Relaxed point defects in Sc7Ir8K15O30 (C2/m)

Each is one defect in a periodic cell, named by the atoms that it adds and removes. Nearby atoms may have rearranged, and its site needn't be the most stable one. Unless it was free, the lattice is the bulk crystal's, which may come from another functional.

O in place of one Ir atom (Ir7K15O31Sc7, charge -1), loosely relaxed in r2SCAN:
60
Lattice="1.1857 0 -9.3943 0 -9.6364 0 -8.7432 -4.8182 0.2298" pbc="T T T"
O -6.101 -9.606 -9.062
O -6.144 -12.876 -8.963
O -6.141 -6.432 -9.01
K -4.109 -7.972 -8.352
K -4.143 -4.783 -8.321
K -4.063 -11.18 -8.215
O -2.074 -9.589 -7.61
O -2.148 -6.419 -7.622
Ir -0.726 -7.991 -7.542
Sc -0.74 -4.819 -7.513
O -2.162 -3.164 -7.543
Ir -0.761 -1.604 -7.51
O 0.593 -9.628 -7.393
O 0.67 -6.364 -7.368
O 0.626 -3.236 -7.363
K -6.122 -12.806 -6.3
K -6.09 -9.654 -6.349
K -6.187 -6.435 -6.349
O -4.061 -11.275 -5.739
O -4.198 -7.998 -5.705
O -4.17 -4.842 -5.687
O -1.356 -7.971 -5.555
Ir -2.788 -6.428 -5.604
Sc -2.833 -9.637 -5.53
O -1.472 -4.827 -5.468
Ir -2.815 -3.219 -5.549
O -1.439 -1.634 -5.501
K 0.482 -0.103 -4.757
K 0.457 -3.141 -4.7
K -8.021 -11.253 -4.491
O -6.289 -9.342 -3.842
O -6.393 -13.105 -3.707
Ir -4.792 -8.03 -3.672
O -6.183 -6.525 -3.677
O -3.282 -9.33 -3.575
O -3.426 -6.506 -3.617
Sc -4.837 -4.718 -3.618
O -3.25 -3.469 -3.581
K -1.283 -7.972 -2.89
K -1.343 -4.929 -2.852
K -1.656 -1.623 -2.832
O -4.817 -10.858 -2.214
O -8.138 -11.254 -1.854
O -8.201 -8.103 -1.862
O -8.222 -4.971 -1.879
Sc -6.589 -9.715 -1.839
Ir -6.894 -12.979 -1.69
Ir -6.81 -6.513 -1.7
O -5.34 -8.005 -1.632
O -5.476 -4.901 -1.556
O -5.646 -11.543 -1.176
K -3.383 -6.43 -0.932
K -3.428 -3.15 -0.931
K -3.264 -9.505 -0.822
O -1.316 -7.985 -0.227
O -1.411 -4.818 -0.155
O -1.378 -1.603 -0.163
Sc -8.648 -11.237 0.195
Sc -8.692 -8.044 0.157
Sc -8.714 -4.821 0.191

O in place of one Ir atom (Ir7K15O31Sc7, charge -3), loosely relaxed in r2SCAN:
60
Lattice="1.1857 0 -9.3943 0 -9.6364 0 -8.7432 -4.8182 0.2298" pbc="T T T"
O -6.098 -9.617 -9.032
O -6.123 -6.461 -8.929
O -6.233 -12.813 -8.83
K -4.14 -11.341 -8.477
K -4.096 -7.984 -8.363
K -4.148 -4.756 -8.305
O -2.119 -9.633 -7.628
O -2.166 -6.417 -7.573
O -2.156 -3.179 -7.551
Ir -0.749 -8.01 -7.508
Sc -0.767 -4.807 -7.465
Ir -0.738 -1.596 -7.486
O 0.57 -9.626 -7.355
O 0.612 -6.371 -7.309
O 0.654 -3.226 -7.299
K -6.147 -12.834 -6.391
K -6.123 -9.646 -6.37
K -6.144 -6.375 -6.302
O -4.176 -11.246 -5.727
O -4.187 -7.99 -5.67
Sc -2.805 -9.632 -5.578
O -4.135 -4.801 -5.605
Ir -2.8 -3.2 -5.551
O -1.402 -8.014 -5.498
Ir -2.802 -6.397 -5.539
O -1.4 -1.583 -5.465
O -1.441 -4.8 -5.408
K 0.572 -6.441 -4.65
K 0.54 -3.173 -4.668
K -8.153 -14.412 -4.43
O -6.193 -12.793 -3.943
O -6.196 -9.591 -3.795
Ir -4.833 -11.194 -3.663
O -6.269 -6.432 -3.652
Ir -4.836 -7.986 -3.624
O -3.459 -6.416 -3.55
O -3.456 -3.141 -3.562
O -3.437 -9.572 -3.544
Sc -4.967 -4.614 -3.405
K -1.339 -7.999 -2.836
K -1.577 -4.771 -2.828
K -1.53 -1.635 -2.834
O -8.388 -11.019 -1.811
O -8.348 -8.081 -1.837
O -8.378 -5.008 -1.846
Sc -6.79 -9.763 -1.746
O -5.219 -10.996 -1.633
O -5.451 -8.02 -1.62
Ir -6.928 -6.533 -1.65
O -5.381 -3.915 -1.475
O -5.306 -5.423 -1.411
K -3.308 -9.537 -0.883
K -3.225 -6.538 -0.852
K -3.243 -2.995 -0.809
O -1.345 -8.035 -0.165
O -1.455 -4.768 -0.073
O -1.322 -1.56 -0.102
Sc -8.601 -4.761 0.13
Sc -8.668 -11.287 0.183
Sc -8.71 -8.015 0.216

O in place of one Ir atom (Ir7K15O31Sc7, charge -5), loosely relaxed in r2SCAN:
60
Lattice="1.1857 0 -9.3943 0 -9.6364 0 -8.7432 -4.8182 0.2298" pbc="T T T"
O -6.163 -6.456 -9.002
O -6.143 -9.477 -8.904
O -6.164 -13.135 -8.826
K -4.122 -7.956 -8.446
K -4.097 -4.805 -8.284
K -3.824 -11.062 -8.163
O -2.117 -6.424 -7.679
O -1.995 -9.509 -7.599
Ir -0.643 -7.944 -7.557
Sc -0.687 -4.839 -7.586
O -2.131 -3.184 -7.562
Ir -0.755 -1.598 -7.475
O 0.62 -9.617 -7.37
O 0.759 -6.344 -7.417
O 0.599 -3.223 -7.342
K -6.084 -9.618 -6.364
K -6.217 -6.446 -6.374
K -6.106 -12.784 -6.233
O -4.209 -7.968 -5.795
O -4.13 -11.228 -5.736
O -4.208 -4.86 -5.694
O -1.328 -7.943 -5.592
Ir -2.784 -6.423 -5.638
Ir -2.826 -3.246 -5.552
Sc -2.873 -9.625 -5.526
O -1.432 -4.857 -5.494
O -1.466 -1.647 -5.479
K 0.436 -3.168 -4.664
K 0.422 -0.114 -4.75
K -8.057 -11.241 -4.53
O -6.33 -9.469 -3.941
O -3.114 -9.21 -3.678
Ir -4.808 -8.009 -3.748
O -6.297 -6.514 -3.734
O -6.479 -13.101 -3.621
O -3.417 -6.456 -3.636
Sc -4.894 -4.763 -3.593
O -3.344 -3.561 -3.526
K -1.256 -7.954 -2.902
K -1.325 -4.904 -2.858
K -1.901 -1.64 -2.817
O -4.348 -10.761 -2.088
Sc -6.057 -10.041 -2.043
O -8.185 -11.324 -1.947
O -8.399 -7.982 -1.889
O -8.339 -5.082 -1.936
O -5.348 -8.012 -1.695
Ir -6.883 -6.564 -1.719
Ir -7.003 -13.048 -1.577
O -5.516 -4.959 -1.515
K -3.331 -6.383 -0.993
K -3.678 -3.116 -0.909
K -3.14 -9.285 -0.785
O -6.185 -11.535 -0.673
O -1.187 -7.893 -0.208
O -1.468 -4.75 -0.197
Sc 0.017 -3.241 -0.135
O -1.44 -1.593 -0.116
Sc -0.01 -0.061 -0.072
Sc -8.266 -11.278 0.101

O in place of one Ir atom (Ir7K15O31Sc7, charge -2, atomic moments summing to 1 μB), loosely relaxed in r2SCAN:
60
Lattice="1.1857 0 -9.3943 0 -9.6364 0 -8.7432 -4.8182 0.2298" pbc="T T T"
O -6.096 -9.608 -9.051
O -6.142 -12.868 -8.953
O -6.144 -6.428 -8.988
K -4.105 -7.977 -8.34
K -4.139 -4.782 -8.313
K -4.049 -11.194 -8.203
O -2.063 -9.59 -7.617
Ir -0.723 -7.985 -7.551
O -2.148 -6.425 -7.629
O -2.158 -3.176 -7.611
Sc -0.763 -4.805 -7.504
Ir -0.758 -1.61 -7.519
O 0.603 -9.62 -7.396
O 0.674 -6.361 -7.374
O 0.636 -3.244 -7.364
K -6.102 -12.8 -6.292
K -6.105 -9.65 -6.342
K -6.186 -6.433 -6.339
O -4.117 -11.224 -5.74
O -4.21 -8.014 -5.698
O -4.166 -4.854 -5.682
O -1.35 -7.989 -5.567
Ir -2.791 -6.453 -5.6
Ir -2.808 -3.225 -5.564
Sc -2.861 -9.678 -5.516
O -1.436 -4.865 -5.472
O -1.437 -1.633 -5.519
K 0.482 -0.112 -4.763
K 0.433 -3.135 -4.7
K -8.022 -11.254 -4.506
O -6.31 -9.328 -3.831
O -6.413 -13.102 -3.711
Ir -4.787 -8.041 -3.668
O -6.182 -6.53 -3.678
O -3.434 -6.506 -3.602
Sc -4.82 -4.689 -3.625
O -3.25 -9.313 -3.548
O -3.269 -3.468 -3.525
K -1.261 -7.954 -2.912
K -1.354 -4.93 -2.87
K -1.659 -1.637 -2.841
O -4.825 -10.842 -2.202
O -8.13 -11.241 -1.853
O -8.208 -8.113 -1.859
O -8.234 -4.974 -1.886
Sc -6.592 -9.711 -1.832
Ir -6.894 -12.975 -1.688
Ir -6.813 -6.518 -1.69
O -5.335 -8.005 -1.621
O -5.483 -4.898 -1.556
O -5.634 -11.542 -1.169
K -3.384 -6.418 -0.933
K -3.427 -3.15 -0.938
K -3.258 -9.504 -0.827
O -1.312 -7.983 -0.246
O -1.404 -4.816 -0.163
O -1.367 -1.599 -0.181
Sc -8.652 -11.231 0.201
Sc -8.691 -8.041 0.16
Sc -8.705 -4.816 0.184

O in place of one Ir atom (Ir7K15O31Sc7, charge -4, atomic moments summing to 0.9 μB), loosely relaxed in r2SCAN:
60
Lattice="1.1857 0 -9.3943 0 -9.6364 0 -8.7432 -4.8182 0.2298" pbc="T T T"
O -6.086 -9.581 -9.01
O -6.137 -6.434 -8.969
O -6.169 -12.93 -8.874
K -4.111 -7.958 -8.387
K -4.13 -4.737 -8.323
K -3.964 -11.093 -8.212
O -2.145 -6.408 -7.662
O -2.037 -9.545 -7.59
O -2.148 -3.166 -7.6
Ir -0.696 -7.959 -7.547
Sc -0.736 -4.802 -7.525
Ir -0.756 -1.591 -7.499
O 0.606 -9.605 -7.384
O 0.698 -6.339 -7.367
O 0.614 -3.229 -7.359
K -6.1 -9.62 -6.346
K -6.219 -6.432 -6.335
K -6.114 -12.779 -6.241
O -4.134 -11.222 -5.754
O -4.22 -7.976 -5.746
O -4.207 -4.853 -5.702
O -1.353 -7.953 -5.583
Ir -2.798 -6.425 -5.622
Ir -2.832 -3.234 -5.569
Sc -2.891 -9.637 -5.493
O -1.441 -4.852 -5.486
O -1.467 -1.643 -5.507
K 0.432 -3.153 -4.672
K 0.419 -0.114 -4.749
K -8.06 -11.269 -4.498
O -6.37 -9.468 -3.878
O -6.462 -13.128 -3.653
Ir -4.816 -8.023 -3.701
O -6.293 -6.525 -3.702
O -3.114 -9.244 -3.606
O -3.425 -6.465 -3.618
Sc -4.865 -4.758 -3.61
O -3.313 -3.539 -3.541
K -1.235 -7.914 -2.898
K -1.321 -4.919 -2.871
K -1.818 -1.634 -2.84
O -4.458 -10.712 -2.218
Sc -6.274 -9.951 -1.957
O -8.355 -8.03 -1.875
O -8.347 -5.048 -1.91
O -8.105 -11.27 -1.844
O -5.373 -8.016 -1.652
Ir -6.881 -6.556 -1.702
Ir -6.958 -13.05 -1.625
O -5.508 -4.963 -1.541
O -5.723 -11.736 -1.003
K -3.383 -6.41 -0.977
K -3.443 -3.143 -0.951
K -3.17 -9.374 -0.762
O -1.262 -7.926 -0.223
O -1.39 -4.834 -0.172
O -1.376 -1.593 -0.134
Sc -8.667 -8.05 0.109
Sc -8.554 -11.219 0.182
Sc -8.698 -4.833 0.16

K in place of one O atom (Ir8K16O29Sc7, charge +1), loosely relaxed in r2SCAN:
60
Lattice="1.1857 0 -9.3943 0 -9.6364 0 -8.7432 -4.8182 0.2298" pbc="T T T"
Sc 1.114 -9.638 -9.369
O -6.178 -9.638 -9.05
O -6.215 -12.848 -8.957
O -6.216 -6.43 -8.959
K -4.147 -11.271 -8.296
K -4.148 -8.004 -8.295
K -4.247 -4.822 -8.299
Sc -0.905 -4.822 -7.832
O -2.131 -9.638 -7.58
O -2.229 -6.4 -7.596
O -2.229 -3.242 -7.596
Ir -0.816 -7.987 -7.486
Ir -0.816 -1.655 -7.486
O 0.526 -9.639 -7.323
O 0.528 -6.33 -7.339
O 0.528 -3.312 -7.338
K -6.178 -12.791 -6.369
K -6.164 -9.638 -6.363
K -6.175 -6.483 -6.371
O -4.336 -4.82 -5.684
O -4.195 -11.178 -5.638
Sc -2.811 -9.64 -5.57
O -4.196 -8.101 -5.639
Ir -2.877 -6.265 -5.574
Ir -2.875 -3.377 -5.574
O -1.423 -7.873 -5.474
O -1.42 -1.77 -5.474
K -0.32 -4.819 -5.306
K 0.508 -9.638 -4.726
K -7.892 -11.717 -4.294
K -7.889 -7.559 -4.293
O -6.197 -9.638 -3.751
O -6.07 -12.929 -3.577
Ir -4.786 -11.249 -3.616
Ir -4.785 -8.028 -3.617
O -6.068 -6.346 -3.578
Sc -4.699 -4.819 -3.616
O -3.463 -9.638 -3.513
O -3.387 -6.462 -3.542
O -3.387 -3.176 -3.542
K -1.466 -8.04 -2.81
K -1.493 -4.819 -2.763
K -1.464 -1.599 -2.81
O -8.23 -11.217 -1.832
O -8.23 -8.058 -1.832
O -8.148 -4.819 -1.79
Sc -6.788 -9.637 -1.702
Ir -6.798 -12.847 -1.619
O -5.42 -11.253 -1.594
O -5.42 -8.022 -1.594
Ir -6.798 -6.428 -1.62
O -5.471 -4.819 -1.493
K -3.499 -6.514 -0.906
K -3.5 -3.127 -0.906
K -3.429 -9.638 -0.84
O -1.475 -4.821 -0.268
O -1.429 -8.027 -0.17
O -1.429 -1.611 -0.171
Sc 0.004 -3.175 -0.025
Sc -8.738 -11.284 0.203

K in place of one O atom (Ir8K16O29Sc7, charge +3), loosely relaxed in r2SCAN:
60
Lattice="1.1857 0 -9.3943 0 -9.6364 0 -8.7432 -4.8182 0.2298" pbc="T T T"
O -6.214 -12.734 -8.955
K -5.87 -9.635 -9.039
O -6.215 -6.538 -8.957
K -4.188 -4.818 -8.256
K -3.906 -11.456 -8.202
K -3.906 -7.818 -8.202
O -2.091 -9.635 -7.618
Ir -0.743 -8.03 -7.503
O -2.087 -6.397 -7.53
O -2.087 -3.238 -7.529
Ir -0.744 -1.605 -7.505
O 0.58 -9.635 -7.379
Sc -0.748 -4.818 -7.377
O 0.697 -6.402 -7.344
O 0.695 -3.233 -7.344
K -6.142 -12.856 -6.302
K -6.087 -9.634 -6.315
K -6.14 -6.416 -6.303
O -4.136 -11.274 -5.626
O -4.137 -8 -5.624
O -4.101 -4.818 -5.6
Sc -2.733 -9.637 -5.545
O -1.347 -8.016 -5.513
Ir -2.741 -6.416 -5.519
Ir -2.74 -3.222 -5.518
O -1.348 -1.62 -5.514
O -1.39 -4.818 -5.372
K 0.557 -6.501 -4.689
K 0.556 -3.131 -4.69
K -8.119 -4.816 -4.461
O -6.073 -9.637 -3.995
O -6.173 -12.817 -3.633
Ir -4.756 -11.254 -3.636
O -3.399 -9.636 -3.557
Ir -4.757 -8.018 -3.634
O -6.173 -6.455 -3.634
Sc -4.805 -4.817 -3.582
O -3.403 -6.451 -3.504
O -3.402 -3.185 -3.504
K -1.392 -8.017 -2.856
K -1.39 -1.619 -2.857
K -1.439 -4.817 -2.798
Sc -6.66 -9.637 -2.183
O -8.129 -4.818 -1.8
O -8.123 -11.104 -1.659
O -8.123 -8.168 -1.658
Ir -6.815 -12.806 -1.626
O -5.437 -11.215 -1.564
O -5.439 -8.061 -1.562
Ir -6.812 -6.467 -1.628
O -5.496 -4.817 -1.537
K -3.456 -9.637 -0.936
K -3.499 -6.432 -0.894
K -3.498 -3.204 -0.891
O -1.509 -8.175 -0.216
O -1.508 -1.459 -0.217
O -1.334 -4.818 -0.091
Sc -0.331 -6.667 -0.002
Sc -0.333 -2.969 -0.002
Sc -8.66 -4.817 0.211

K in place of one O atom (Ir8K16O29Sc7, charge -1, atomic moments summing to 1.9 μB), loosely relaxed in r2SCAN:
60
Lattice="1.1857 0 -9.3943 0 -9.6364 0 -8.7432 -4.8182 0.2298" pbc="T T T"
O -6.19 -12.85 -8.965
O -6.073 -9.634 -9.039
O -6.192 -6.427 -8.968
K -4.181 -4.823 -8.303
K -4.221 -7.857 -8.177
K -4.244 -11.429 -8.131
Ir -0.753 -7.994 -7.57
O -2.171 -6.418 -7.629
O -2.177 -3.216 -7.616
Ir -0.757 -1.641 -7.559
O -2.055 -9.633 -7.466
Sc -0.79 -4.82 -7.509
O 0.577 -9.638 -7.415
O 0.654 -6.362 -7.401
O 0.648 -3.27 -7.398
K -6.07 -9.628 -6.373
K -6.199 -12.861 -6.293
K -6.19 -6.424 -6.297
O -4.153 -11.229 -5.59
O -4.149 -8.041 -5.613
O -1.355 -7.9 -5.619
Ir -2.818 -6.407 -5.593
O -4.215 -4.819 -5.644
Ir -2.821 -3.23 -5.58
O -1.362 -1.735 -5.602
O -1.44 -4.818 -5.46
Sc -2.774 -9.637 -5.434
K 0.399 -9.647 -4.797
K -7.995 -11.182 -4.565
K -8.026 -8.085 -4.558
O -6.109 -9.634 -3.758
O -6.427 -13.01 -3.711
O -6.415 -6.287 -3.71
Ir -4.668 -11.119 -3.553
Ir -4.669 -8.156 -3.576
O -3.45 -6.435 -3.573
Sc -4.992 -4.823 -3.595
O -3.459 -3.207 -3.559
K -1.169 -7.578 -3.174
K -1.2 -2.04 -3.124
K -1.529 -4.818 -2.844
K -2.314 -9.605 -2.138
O -8.245 -4.83 -1.855
O -8.153 -11.138 -1.848
O -8.16 -8.143 -1.85
Ir -6.863 -12.849 -1.685
Sc -6.715 -9.634 -1.739
Ir -6.858 -6.44 -1.687
O -5.434 -11.324 -1.566
O -5.411 -7.971 -1.573
O -5.525 -4.827 -1.527
K -3.444 -6.469 -0.921
K -3.455 -3.181 -0.911
K -3.99 -9.688 -0.314
O -1.395 -8.022 -0.297
O -1.41 -1.607 -0.291
O -1.43 -4.817 -0.173
Sc -0.001 -9.635 -0.042
Sc -8.733 -11.251 0.184
Sc -8.737 -8.021 0.189

K in place of one O atom (Ir8K16O29Sc7, charge -3), loosely relaxed in r2SCAN:
60
Lattice="1.1857 0 -9.3943 0 -9.6364 0 -8.7432 -4.8182 0.2298" pbc="T T T"
O -6.047 -9.613 -9.006
O -6.196 -6.432 -9.003
O -6.14 -12.845 -8.796
K -4.07 -11.307 -8.416
K -4.182 -4.792 -8.288
K -4.319 -7.824 -8.139
O -2.174 -6.454 -7.619
O -2.16 -3.236 -7.638
Ir -0.733 -8.011 -7.462
Sc -0.778 -4.837 -7.535
Ir -0.765 -1.65 -7.501
O -2.08 -9.652 -7.355
O 0.56 -9.656 -7.435
O 0.64 -6.378 -7.366
O 0.651 -3.28 -7.408
K -6.102 -9.68 -6.39
K -6.24 -6.401 -6.32
K -6.244 -12.891 -6.24
O -4.229 -11.339 -5.824
O -4.234 -4.859 -5.674
O -4.173 -8.009 -5.621
Ir -2.809 -6.407 -5.565
Ir -2.852 -3.275 -5.637
O -1.403 -7.947 -5.484
O -1.425 -4.818 -5.456
O -1.441 -1.718 -5.517
Sc -2.959 -9.693 -5.404
K 0.339 -9.647 -4.808
K -7.999 -8.111 -4.567
K -8.023 -11.19 -4.5
Ir -4.613 -11.134 -3.76
O -6.041 -9.576 -3.808
O -6.559 -6.241 -3.771
O -6.557 -13.012 -3.56
Ir -4.615 -8.014 -3.567
O -3.397 -6.344 -3.558
O -3.522 -3.293 -3.647
Sc -5.118 -4.816 -3.536
K -1.263 -2.322 -3.135
K -1.072 -7.795 -2.935
K -1.46 -4.966 -2.842
K -2.521 -9.904 -2.283
O 0.012 -0.449 -2.214
O -8.109 -8.224 -1.868
O -8.117 -11.076 -1.849
Sc -6.501 -9.719 -1.774
O -4.752 -10.744 -1.663
Ir -6.962 -6.45 -1.735
O -5.402 -7.834 -1.581
Ir -6.886 -12.773 -1.504
O -5.617 -4.818 -1.481
K -3.439 -6.326 -0.952
K -3.505 -3.161 -0.96
K -3.636 -9.106 -0.197
O -1.369 -7.983 -0.203
O -1.415 -4.81 -0.182
O -1.435 -1.623 -0.155
Sc -8.683 -4.8 -0.003
Sc -8.717 -8.042 0.139
Sc -8.597 -11.27 0.177

K in place of one O atom (Ir8K16O29Sc7, charge -2, atomic moments summing to 1 μB), loosely relaxed in r2SCAN:
60
Lattice="1.1857 0 -9.3943 0 -9.6364 0 -8.7432 -4.8182 0.2298" pbc="T T T"
O -6.054 -9.642 -9.019
O -6.189 -6.436 -9.023
O -6.143 -12.85 -8.849
K -4.071 -11.309 -8.408
K -4.181 -4.792 -8.272
K -4.366 -7.825 -8.105
O -2.177 -6.471 -7.603
O -2.159 -3.24 -7.615
Ir -0.729 -8.034 -7.474
Sc -0.774 -4.843 -7.537
Ir -0.746 -1.659 -7.52
O -2.074 -9.675 -7.412
O 0.576 -9.665 -7.436
O 0.629 -6.394 -7.374
O 0.66 -3.291 -7.401
K -6.114 -9.699 -6.4
K -6.229 -12.871 -6.287
K -6.227 -6.39 -6.328
O -4.214 -11.296 -5.784
O -4.165 -8.061 -5.623
Ir -2.823 -6.425 -5.559
O -4.218 -4.845 -5.642
Ir -2.848 -3.257 -5.621
Sc -2.877 -9.698 -5.475
O -1.415 -7.981 -5.491
O -1.414 -1.705 -5.538
O -1.455 -4.82 -5.448
K 0.409 -9.639 -4.776
K -7.964 -8.101 -4.572
K -8.096 -11.2 -4.514
O -6.089 -9.612 -3.798
O -6.426 -6.258 -3.765
Ir -4.596 -11.029 -3.71
O -6.473 -12.922 -3.616
Ir -4.644 -8.133 -3.581
O -3.457 -6.432 -3.555
O -3.51 -3.187 -3.617
Sc -5.093 -4.741 -3.544
K -1.193 -2.325 -3.184
K -1.17 -7.8 -2.934
K -1.527 -4.961 -2.843
O 0.053 -0.437 -2.209
K -2.453 -9.98 -2.115
O -8.182 -11.083 -1.865
O -8.091 -8.22 -1.857
Sc -6.565 -9.761 -1.719
Ir -6.934 -6.446 -1.744
O -4.759 -10.713 -1.639
O -5.426 -7.864 -1.619
Ir -6.897 -12.746 -1.549
O -5.612 -4.781 -1.498
K -3.489 -6.289 -0.945
K -3.504 -3.14 -0.928
K -3.727 -8.991 -0.213
O -1.384 -8.005 -0.206
O -1.433 -4.813 -0.176
O -1.405 -1.653 -0.162
Sc -8.668 -4.813 0.009
Sc -8.725 -8.046 0.139
Sc -8.632 -11.286 0.167

K in place of one Sc atom (Ir8K16O30Sc6, charge -2), loosely relaxed in r2SCAN:
60
Lattice="1.1857 0 -9.3943 0 -9.6364 0 -8.7432 -4.8182 0.2298" pbc="T T T"
Sc -7.53 -11.242 -9.162
Sc -7.53 -8.025 -9.163
O -6.152 -12.877 -8.962
O -6.152 -6.394 -8.963
O -6.274 -9.634 -8.806
K -4.143 -11.274 -8.418
K -4.143 -7.993 -8.416
K -4.15 -4.816 -8.307
O -2.141 -9.634 -7.658
O -2.169 -6.44 -7.561
O -2.17 -3.191 -7.56
Ir -0.771 -8.021 -7.482
Ir -0.771 -1.611 -7.484
Sc -0.754 -4.816 -7.412
O 0.576 -9.635 -7.319
O 0.606 -6.422 -7.279
O 0.606 -3.211 -7.28
K -6.118 -9.634 -6.389
K -6.143 -12.822 -6.332
K -6.142 -6.446 -6.332
O -4.136 -11.252 -5.721
O -4.136 -8.016 -5.719
O -4.136 -4.816 -5.654
Sc -2.768 -9.634 -5.629
O -1.371 -8.006 -5.454
Ir -2.765 -6.414 -5.547
Ir -2.765 -3.218 -5.547
O -1.37 -1.626 -5.455
O -1.407 -4.816 -5.382
K 0.573 -9.635 -4.653
K -8.098 -11.246 -4.366
K -8.099 -8.024 -4.367
O -5.996 -9.634 -4.004
O -6.186 -12.866 -3.698
Ir -4.765 -11.271 -3.665
Ir -4.765 -7.998 -3.663
O -6.186 -6.404 -3.7
O -3.434 -9.635 -3.588
Sc -4.776 -4.816 -3.562
O -3.371 -6.391 -3.523
O -3.371 -3.24 -3.522
K -1.531 -8.073 -2.819
K -1.361 -4.817 -2.789
K -1.53 -1.561 -2.82
O -8.393 -11.485 -1.772
O -8.394 -7.787 -1.772
O -8.238 -4.817 -1.794
Ir -6.798 -12.879 -1.656
O -5.208 -11.537 -1.653
K -6.734 -9.636 -1.742
O -5.209 -7.733 -1.65
Ir -6.798 -6.392 -1.658
O -5.359 -4.817 -1.543
K -3.489 -9.632 -0.941
K -3.306 -6.394 -0.822
K -3.308 -3.237 -0.819
O -1.423 -8.054 -0.125
O -1.416 -4.816 -0.076
O -1.423 -1.579 -0.126
Sc -0.022 -9.634 -0.006

K in place of one Sc atom (Ir8K16O30Sc6, charge -1, atomic moments summing to 1 μB), loosely relaxed in r2SCAN:
60
Lattice="1.1857 0 -9.3943 0 -9.6364 0 -8.7432 -4.8182 0.2298" pbc="T T T"
Sc 1.152 -9.634 -9.388
Sc -7.535 -11.243 -9.16
Sc -7.536 -8.024 -9.16
O -6.148 -12.878 -8.986
O -6.147 -6.391 -8.986
O -6.273 -9.634 -8.798
K -4.147 -11.275 -8.406
K -4.147 -7.991 -8.403
K -4.152 -4.816 -8.302
O -2.145 -9.634 -7.664
Ir -0.774 -8.019 -7.48
O -2.173 -6.441 -7.545
O -2.175 -3.189 -7.543
Ir -0.774 -1.612 -7.481
Sc -0.759 -4.816 -7.418
O 0.574 -9.634 -7.32
O 0.602 -6.422 -7.285
O 0.602 -3.209 -7.284
K -6.141 -9.634 -6.375
K -6.143 -12.826 -6.348
K -6.142 -6.442 -6.346
O -4.139 -11.24 -5.697
O -4.138 -8.029 -5.695
Sc -2.734 -9.634 -5.647
O -4.137 -4.816 -5.648
Ir -2.771 -6.416 -5.54
Ir -2.772 -3.216 -5.539
O -1.37 -1.631 -5.451
O -1.371 -8.001 -5.449
O -1.424 -4.816 -5.385
K 0.577 -9.635 -4.657
K -8.114 -11.249 -4.384
K -8.116 -8.022 -4.383
O -5.928 -9.636 -3.974
O -6.178 -12.855 -3.713
Ir -4.757 -11.264 -3.665
Ir -4.759 -8.006 -3.663
O -6.18 -6.416 -3.713
O -3.426 -9.635 -3.58
Sc -4.782 -4.817 -3.572
O -3.39 -6.406 -3.513
O -3.389 -3.228 -3.511
K -1.521 -8.074 -2.812
K -1.369 -4.819 -2.786
K -1.519 -1.561 -2.815
O -8.366 -11.505 -1.778
O -8.365 -7.766 -1.776
O -8.217 -4.817 -1.786
Ir -6.788 -12.886 -1.666
O -5.225 -11.543 -1.701
K -6.751 -9.636 -1.732
O -5.226 -7.727 -1.697
Ir -6.789 -6.385 -1.667
O -5.346 -4.817 -1.548
K -3.477 -9.631 -0.924
K -3.319 -6.4 -0.802
K -3.32 -3.231 -0.799
O -1.425 -8.05 -0.123
O -1.417 -4.816 -0.085
O -1.427 -1.581 -0.125

K in place of one Sc atom (Ir8K16O30Sc6, charge -3, atomic moments summing to 1 μB), loosely relaxed in r2SCAN:
60
Lattice="1.1857 0 -9.3943 0 -9.6364 0 -8.7432 -4.8182 0.2298" pbc="T T T"
Sc 1.174 -9.638 -9.39
Sc -7.531 -11.246 -9.153
Sc -7.529 -8.02 -9.149
O -6.177 -12.868 -8.889
O -6.186 -6.399 -8.865
O -6.265 -9.635 -8.812
K -4.141 -11.275 -8.434
K -4.143 -7.989 -8.435
K -4.165 -4.816 -8.305
O -2.135 -9.634 -7.672
O -2.173 -6.435 -7.581
O -2.173 -3.193 -7.578
Ir -0.772 -8.019 -7.487
Ir -0.771 -1.611 -7.488
Sc -0.763 -4.816 -7.406
O 0.564 -9.633 -7.31
O 0.601 -6.411 -7.262
O 0.598 -3.222 -7.259
K -6.106 -9.633 -6.395
K -6.15 -12.821 -6.312
K -6.151 -6.452 -6.309
O -4.121 -11.254 -5.76
O -4.117 -8.016 -5.763
O -4.133 -4.817 -5.657
Sc -2.767 -9.637 -5.621
Ir -2.756 -6.411 -5.558
Ir -2.757 -3.222 -5.555
O -1.359 -8.003 -5.462
O -1.355 -1.627 -5.461
O -1.394 -4.816 -5.371
K 0.552 -9.637 -4.64
K -8.077 -11.241 -4.348
K -8.075 -8.029 -4.344
O -5.964 -9.636 -4.017
O -6.206 -12.894 -3.711
Ir -4.743 -11.286 -3.685
Ir -4.738 -7.986 -3.689
O -6.196 -6.38 -3.725
O -3.366 -9.638 -3.604
Sc -4.81 -4.821 -3.561
O -3.355 -6.374 -3.536
O -3.359 -3.261 -3.533
K -1.521 -8.055 -2.821
K -1.366 -4.816 -2.781
K -1.52 -1.581 -2.821
O -8.406 -11.458 -1.76
K -6.713 -9.633 -1.754
O -8.41 -7.814 -1.756
O -8.29 -4.812 -1.781
O -5.208 -11.557 -1.667
O -5.209 -7.711 -1.67
Ir -6.822 -12.884 -1.638
Ir -6.827 -6.383 -1.634
O -5.376 -4.814 -1.528
K -3.492 -9.63 -0.977
K -3.306 -6.386 -0.838
K -3.306 -3.244 -0.833
O -1.429 -8.051 -0.13
O -1.42 -4.816 -0.066
O -1.433 -1.58 -0.131
